Relaxed crystal structures

BiS2 (C2/m), relaxed in r2SCAN+rVV10:
{"group": "C2/m", "cell": {"a": 13.99, "b": 4.062, "c": 5.348, "beta": 107.97}, "sites": [["Bi", "4i", 0.3568, 0, 0.2773], ["S", "4i", 0.2815, 0, 0.7674], ["S", "4i", 0.9947, 0, 0.1888]]}

SbS2 (C2/m), relaxed in r2SCAN+rVV10:
{"group": "C2/m", "cell": {"a": 13.69, "b": 3.927, "c": 5.506, "beta": 109.31}, "sites": [["Sb", "4i", 0.3588, 0, 0.2446], ["S", "4i", 0.2815, 0, 0.7741], ["S", "4i", 0.9944, 0, 0.1824]]}

SbS2 (P-1), relaxed in r2SCAN+rVV10:
{"group": "P-1", "cell": {"a": 7.224, "b": 8.068, "c": 6.849, "alpha": 53.48, "beta": 115.54, "gamma": 106.47}, "sites": [["Sb", "2i", 0.1805, 0.296, 0.2507], ["Sb", "2i", 0.2539, 0.8154, 0.2367], ["S", "2i", 0.0641, 0.996, 0.7737], ["S", "2i", 0.0646, 0.5153, 0.7744], ["S", "2i", 0.4808, 0.1476, 0.1691], ["S", "2i", 0.5013, 0.6663, 0.1967]]}

BiS2 (P21/m), relaxed in r2SCAN+rVV10:
{"group": "P2_1/m", "cell": {"a": 14.252, "b": 4.09, "c": 5.456, "beta": 111.45}, "sites": [["Bi", "2e", 0.8972, 0.25, 0.1024], ["Bi", "2e", 0.6063, 0.25, 0.2885], ["S", "2e", 0.0345, 0.75, 0.2873], ["S", "2e", 0.4694, 0.75, 0.2267], ["S", "2e", 0.7517, 0.75, 0.8277], ["S", "2e", 0.7374, 0.75, 0.1974]]}

BiS2 (Cmc21), relaxed in r2SCAN+rVV10:
{"group": "Cmc2_1", "cell": {"a": 4.025, "b": 15.789, "c": 9.205}, "sites": [["Bi", "4a", 0, 0.7686, 0.108], ["Bi", "4a", 0, 0.5436, 0.3968], ["S", "4a", 0, 0.3884, 0.1544], ["S", "4a", 0, 0.1644, 0.3464], ["S", "4a", 0, 0.0539, 0.0413], ["S", "4a", 0, 0.8257, 0.4526]]}

BiS2 (P21/c), relaxed in r2SCAN+rVV10:
{"group": "P2_1/a", "cell": {"a": 8.675, "b": 3.985, "c": 8.212, "beta": 86.63}, "sites": [["Bi", "4e", 0.2063, 0.3284, 0.2736], ["S", "4e", 0.1157, 0.3187, 0.6264], ["S", "4e", 0.8967, 0.1289, -0.0118]]}
